Relaxed surfaces of N3Ni8Zn2 (Cmmm)

Miller indices refer to the conventional cell with roughly a = 3.8 Å, b = 18.8 Å, c = 3.7 Å. A slab's termination, or an adsorbate's site, needn't be the most stable one. Unless it was free, the lattice is the bulk crystal's, which may come from another functional.

A (010) slab (3 N, 8 Ni and 2 Zn atoms), relaxed in RPBE:
13
Lattice="3.7572 0 0 0 3.835 0 0 0 21.6421" pbc="T T F"
N 0 1.917 6.973
Ni 0 0 7.13
Ni 1.879 1.917 7.131
Zn 1.879 0 8.923
Ni 0 1.917 8.912
Ni 0 0 10.821
N 0 1.917 10.821
Ni 1.879 1.917 10.821
Zn 1.879 0 12.719
Ni 0 1.917 12.73
Ni 0 0 14.512
Ni 1.879 1.917 14.512
N 0 1.917 14.669

A (010) slab with CO2H added as an adsorbate (1 C, 1 H, 6 N, 16 Ni, 2 O and 4 Zn atoms), relaxed in RPBE with the first 16 atoms held:
30
Lattice="3.7572 3.835 0 -3.7572 3.835 0 0 0 21.6421" pbc="T T F"
N 0 1.917 5.723
N 0 5.752 5.723
Ni 0 0 5.88
Ni -1.879 1.917 5.881
Ni 1.879 1.917 5.881
Ni 0 3.835 5.88
Ni 0 1.917 7.662
Zn -1.879 3.835 7.673
Zn 1.879 3.835 7.673
Ni 0 5.752 7.662
Ni 0 0 9.571
Ni -1.879 1.917 9.571
N 0 1.917 9.571
Ni 1.879 1.917 9.571
Ni 0 3.835 9.571
N 0 5.752 9.571
Ni -0.002 1.917 11.432
Zn -1.879 3.832 11.505
Zn 1.878 3.837 11.505
Ni -0.004 5.752 11.483
Ni -1.861 1.917 13.289
Ni 1.859 1.917 13.277
Ni 0.002 3.837 13.293
Ni 0.001 7.667 13.293
N 0 5.752 13.371
N 0.008 1.917 14.022
C -0.071 1.915 15.447
O 1.169 1.907 16.026
O -1.111 1.919 16.091
H 1.018 1.905 16.991

A (010) slab with CO2H added as an adsorbate (1 C, 1 H, 6 N, 16 Ni, 2 O and 4 Zn atoms), relaxed in RPBE with the first 16 atoms held:
30
Lattice="3.7572 3.835 0 -3.7572 3.835 0 0 0 21.6421" pbc="T T F"
N 0 1.917 5.723
N 0 5.752 5.723
Ni 0 0 5.88
Ni -1.879 1.917 5.881
Ni 1.879 1.917 5.881
Ni 0 3.835 5.88
Ni 0 1.917 7.662
Zn -1.879 3.835 7.673
Zn 1.879 3.835 7.673
Ni 0 5.752 7.662
Ni 0 0 9.571
Ni -1.879 1.917 9.571
N 0 1.917 9.571
Ni 1.879 1.917 9.571
Ni 0 3.835 9.571
N 0 5.752 9.571
Ni 0 1.904 11.434
Zn -1.892 3.842 11.501
Zn 1.892 3.842 11.501
Ni 0 5.751 11.481
Ni 0 0.002 13.332
Ni -1.863 1.935 13.269
Ni 1.863 1.935 13.269
Ni 0 3.853 13.273
N 0 5.758 13.371
N 0 2.003 13.997
C 0 1.688 15.4
O 0 0.517 15.776
H 0 3.554 15.81
O 0 2.699 16.287

A (010) slab with CO2H added as an adsorbate (1 C, 1 H, 6 N, 16 Ni, 2 O and 4 Zn atoms), relaxed in RPBE with the first 16 atoms held:
30
Lattice="3.7572 3.835 0 -3.7572 3.835 0 0 0 21.6421" pbc="T T F"
N 0 1.917 5.723
N 0 5.752 5.723
Ni 0 0 5.88
Ni -1.879 1.917 5.881
Ni 1.879 1.917 5.881
Ni 0 3.835 5.88
Ni 0 1.917 7.662
Zn -1.879 3.835 7.673
Zn 1.879 3.835 7.673
Ni 0 5.752 7.662
Ni 0 0 9.571
Ni -1.879 1.917 9.571
N 0 1.917 9.571
Ni 1.879 1.917 9.571
Ni 0 3.835 9.571
N 0 5.752 9.571
Ni 0.013 1.926 11.481
Zn 1.876 3.811 11.46
Zn -1.877 3.861 11.464
Ni -0.022 5.747 11.487
Ni -1.877 1.918 13.179
Ni 0.012 3.831 13.246
Ni 3.741 3.834 13.215
N -0.004 1.923 13.387
N 0.007 5.756 13.406
Ni -1.872 5.694 13.688
C -1.965 5.321 15.593
H -0.658 6.705 15.939
O -2.688 4.44 16.006
O -1.222 6.071 16.427

A (010) slab (6 N, 16 Ni and 4 Zn atoms), relaxed in RPBE with the first 16 atoms held:
26
Lattice="3.7572 3.835 0 -3.7572 3.835 0 0 0 21.6421" pbc="T T F"
N 0 1.917 5.723
N 0 5.752 5.723
Ni 0 0 5.88
Ni -1.879 1.917 5.881
Ni 1.879 1.917 5.881
Ni 0 3.835 5.88
Ni 0 1.917 7.662
Zn -1.879 3.835 7.673
Zn 1.879 3.835 7.673
Ni 0 5.752 7.662
Ni 0 0 9.571
Ni -1.879 1.917 9.571
N 0 1.917 9.571
Ni 1.879 1.917 9.571
Ni 0 3.835 9.571
N 0 5.752 9.571
Ni 0 1.918 11.481
Zn -1.879 3.835 11.477
Zn 1.878 3.835 11.477
Ni -0.001 5.752 11.482
Ni 0 0 13.272
Ni -1.879 1.917 13.274
Ni 1.878 1.918 13.273
Ni 0 3.835 13.272
N 0 1.917 13.425
N -0.001 5.752 13.423

A (010) slab with CO2H added as an adsorbate (1 C, 1 H, 6 N, 16 Ni, 2 O and 4 Zn atoms), relaxed in RPBE with the first 16 atoms held:
30
Lattice="3.7572 3.835 0 -3.7572 3.835 0 0 0 21.6421" pbc="T T F"
N 0 1.917 5.723
N 0 5.752 5.723
Ni 0 0 5.88
Ni -1.879 1.917 5.881
Ni 1.879 1.917 5.881
Ni 0 3.835 5.88
Ni 0 1.917 7.662
Zn -1.879 3.835 7.673
Zn 1.879 3.835 7.673
Ni 0 5.752 7.662
Ni 0 0 9.571
Ni -1.879 1.917 9.571
N 0 1.917 9.571
Ni 1.879 1.917 9.571
Ni 0 3.835 9.571
N 0 5.752 9.571
Ni 0.083 1.988 11.497
Zn -1.86 3.845 11.477
Zn 1.868 3.834 11.47
Ni -0.084 5.683 11.506
Ni -1.874 1.928 13.164
Ni -3.746 3.84 13.172
N -0.013 1.896 13.364
N 0.027 5.788 13.376
Ni 1.885 1.956 13.546
Ni 0.03 3.843 13.506
O 1.853 2.19 15.54
O 0.244 3.821 15.512
C 1.042 3.009 16.069
H 1.037 3.02 17.178

A (010) slab with CO2H added as an adsorbate (1 C, 1 H, 6 N, 16 Ni, 2 O and 4 Zn atoms), relaxed in RPBE with the first 16 atoms held:
30
Lattice="3.7572 3.835 0 -3.7572 3.835 0 0 0 21.6421" pbc="T T F"
N 0 1.917 5.723
N 0 5.752 5.723
Ni 0 0 5.88
Ni -1.879 1.917 5.881
Ni 1.879 1.917 5.881
Ni 0 3.835 5.88
Ni 0 1.917 7.662
Zn -1.879 3.835 7.673
Zn 1.879 3.835 7.673
Ni 0 5.752 7.662
Ni 0 0 9.571
Ni -1.879 1.917 9.571
N 0 1.917 9.571
Ni 1.879 1.917 9.571
Ni 0 3.835 9.571
N 0 5.752 9.571
Ni 0.074 1.925 11.496
Zn 1.879 3.834 11.46
Zn -1.879 3.851 11.485
Ni -0.074 5.76 11.496
Ni -1.879 1.953 13.182
Ni 0.032 3.828 13.265
Ni 3.725 3.828 13.265
N -0.008 1.917 13.381
N 0.008 5.752 13.381
Ni -1.879 5.683 13.634
O 1.879 4.105 15.621
O -1.879 5.656 15.577
C 1.879 2.98 16.153
H 1.879 2.895 17.263
